Relaxed surfaces of TmRhGe (Pnma)

Miller indices refer to the conventional cell with roughly a = 6.8 Å, b = 4.2 Å, c = 7.4 Å. A slab's termination, or an adsorbate's site, needn't be the most stable one. Unless it was free, the lattice is the bulk crystal's, which may come from another functional.

A (101) slab (12 Ge, 12 Rh and 12 Tm atoms), relaxed in r2SCAN:
36
Lattice="4.2481 0 0 0 10.1098 0 0 0 28.5872" pbc="T T F"
Ge 1.062 9.985 7.662
Tm 3.186 2.012 7.8
Tm 1.062 7.025 7.85
Rh 3.186 5.144 8.419
Ge 1.062 3.972 8.559
Rh 3.186 9.504 8.812
Rh 1.062 1.525 9.608
Ge 3.186 7.132 9.868
Rh 1.062 5.873 10.401
Ge 3.186 0.866 10.846
Tm 3.186 3.818 10.773
Tm 1.062 8.92 10.853
Ge 1.062 4.656 12.691
Tm 1.062 1.684 12.769
Tm 3.186 6.71 12.766
Rh 3.186 9.767 13.147
Rh 3.186 3.952 13.847
Ge 1.062 8.552 13.777
Rh 1.062 6.158 14.741
Ge 3.186 1.558 14.81
Rh 1.062 0.343 15.44
Tm 1.062 3.4 15.821
Tm 3.186 8.426 15.819
Ge 3.186 5.453 15.896
Tm 3.186 1.19 17.734
Ge 1.062 9.244 17.741
Tm 1.062 6.292 17.814
Rh 3.186 4.237 18.186
Ge 1.062 2.978 18.719
Rh 3.186 8.585 18.979
Rh 1.062 0.606 19.775
Ge 3.186 6.138 20.028
Rh 1.062 4.966 20.168
Tm 3.186 3.085 20.737
Tm 1.062 8.098 20.787
Ge 3.186 0.125 20.925

A (201) slab (16 Ge, 16 Rh and 16 Tm atoms), relaxed in r2SCAN:
48
Lattice="4.2481 0 0 0 16.4258 0 0 0 27.9006" pbc="T T F"
Ge 1.062 1.769 7.706
Tm 3.186 3.844 8.419
Tm 3.186 11.985 8.625
Ge 3.186 14.946 8.559
Rh 3.186 1.075 8.694
Rh 1.062 13.655 9.188
Ge 1.062 5.479 9.746
Rh 3.186 6.636 9.937
Tm 1.062 8.648 9.911
Rh 1.062 2.873 10.05
Tm 1.062 16.235 10.191
Ge 1.062 11.577 10.654
Ge 3.186 1.812 11.007
Tm 3.186 13.63 11.457
Rh 3.186 10.678 11.564
Tm 3.186 4.681 11.824
Ge 3.186 8.125 11.888
Rh 1.062 6.771 12.063
Rh 3.186 16.418 12.818
Ge 1.062 15.105 12.947
Tm 1.062 2.064 13.02
Rh 1.062 12.506 13.134
Tm 1.062 9.549 13.331
Ge 1.062 4.943 13.907
Ge 3.186 11.483 13.993
Tm 3.186 6.877 14.569
Rh 3.186 3.92 14.767
Tm 3.186 14.362 14.881
Ge 3.186 1.32 14.954
Rh 1.062 0.008 15.082
Rh 3.186 9.655 15.838
Ge 1.062 8.3 16.013
Tm 1.062 11.744 16.077
Rh 1.062 5.748 16.336
Tm 1.062 2.796 16.444
Ge 1.062 14.614 16.893
Ge 3.186 4.849 17.246
Tm 3.186 0.191 17.71
Rh 3.186 13.553 17.851
Tm 3.186 7.778 17.99
Rh 1.062 9.79 17.964
Ge 3.186 10.947 18.155
Rh 3.186 2.771 18.713
Rh 1.062 15.351 19.207
Ge 1.062 1.48 19.341
Tm 1.062 4.441 19.276
Tm 1.062 12.582 19.482
Ge 3.186 14.657 20.195

A (210) slab (16 Ge, 16 Rh and 16 Tm atoms), relaxed in r2SCAN:
48
Lattice="7.4744 0 0 0 10.887 0 0 0 24.981" pbc="T T F"
Ge 4.523 0.325 7.634
Ge 6.689 5.768 7.634
Tm 5.887 2.976 7.948
Tm 5.325 8.419 7.948
Rh 4.381 5.425 8.56
Rh 6.83 10.869 8.56
Rh 3.278 2.096 8.886
Rh 0.459 7.54 8.886
Tm 1.64 4.68 9.046
Tm 2.097 10.124 9.046
Ge 0.789 1.853 9.299
Ge 2.948 7.297 9.299
Ge 4.496 3.717 10.326
Ge 6.716 9.161 10.326
Tm 5.125 0.779 10.521
Tm 6.086 6.222 10.521
Rh 6.959 3.174 11.005
Rh 4.253 8.618 11.005
Rh 0.501 0.222 11.304
Rh 3.236 5.666 11.304
Tm 2.254 2.466 11.795
Tm 1.483 7.91 11.795
Ge 0.838 5.009 12.036
Ge 2.899 10.453 12.036
Ge 6.636 1.621 12.946
Ge 4.575 7.065 12.946
Tm 5.22 4.164 13.186
Tm 5.991 9.608 13.186
Rh 4.239 0.965 13.677
Rh 6.973 6.408 13.677
Rh 0.516 3.456 13.976
Rh 3.221 8.9 13.976
Tm 1.388 0.408 14.46
Tm 2.349 5.852 14.46
Ge 2.979 2.913 14.655
Ge 0.758 8.357 14.655
Ge 6.685 4.777 15.682
Ge 4.527 10.221 15.682
Tm 5.834 1.95 15.935
Tm 5.378 7.394 15.935
Rh 4.196 4.534 16.095
Rh 7.016 9.978 16.095
Rh 3.093 1.205 16.421
Rh 0.644 6.649 16.421
Tm 1.587 3.655 17.033
Tm 2.15 9.098 17.033
Ge 0.785 0.862 17.347
Ge 2.952 6.305 17.347

A (301) slab (20 Ge, 20 Rh and 20 Tm atoms), relaxed in r2SCAN:
60
Lattice="4.2481 0 0 0 23.4338 0 0 0 25.0611" pbc="T T F"
Ge 1.062 2.435 7.774
Tm 1.062 7.627 7.833
Ge 1.062 13.379 7.878
Tm 3.186 19.761 7.918
Rh 1.062 10.796 8.227
Ge 3.186 22.665 8.223
Ge 3.186 9.441 8.284
Rh 3.186 14.43 8.386
Tm 3.186 4.475 8.529
Tm 1.062 16.358 8.609
Rh 3.186 1.671 8.698
Rh 1.062 21.329 8.68
Tm 3.186 12.109 9.728
Rh 3.186 7.317 9.934
Ge 1.062 19.132 9.886
Tm 1.062 0.258 10.084
Ge 1.062 5.846 10.068
Rh 1.062 3.266 10.183
Tm 1.062 9.414 10.539
Rh 1.062 14.279 10.518
Ge 3.186 15.57 10.503
Rh 3.186 18.12 10.621
Tm 3.186 21.029 11.027
Ge 3.186 2.183 11.072
Ge 1.062 12.086 11.907
Tm 3.186 5.016 11.95
Tm 1.062 16.723 12.162
Ge 3.186 8.32 12.285
Rh 1.062 7.014 12.389
Rh 1.062 19.636 12.439
Rh 3.186 10.95 12.622
Rh 3.186 0.138 12.672
Ge 1.062 22.266 12.776
Tm 3.186 13.862 12.9
Tm 1.062 2.136 13.111
Ge 3.186 18.5 13.154
Ge 1.062 4.969 13.989
Tm 1.062 9.557 14.034
Rh 1.062 12.466 14.44
Rh 3.186 16.307 14.543
Tm 3.186 21.172 14.522
Ge 1.062 15.015 14.558
Rh 3.186 3.886 14.878
Ge 3.186 1.306 14.993
Tm 3.186 6.894 14.977
Rh 1.062 23.269 15.127
Ge 3.186 11.454 15.175
Tm 1.062 18.476 15.333
Rh 1.062 5.481 16.363
Rh 3.186 9.257 16.381
Tm 1.062 2.677 16.532
Tm 3.186 14.228 16.453
Rh 1.062 16.156 16.675
Ge 1.062 7.921 16.838
Rh 3.186 19.79 16.834
Ge 1.062 21.145 16.777
Tm 1.062 10.825 17.143
Ge 3.186 17.207 17.183
Tm 3.186 22.959 17.228
Ge 3.186 4.717 17.288
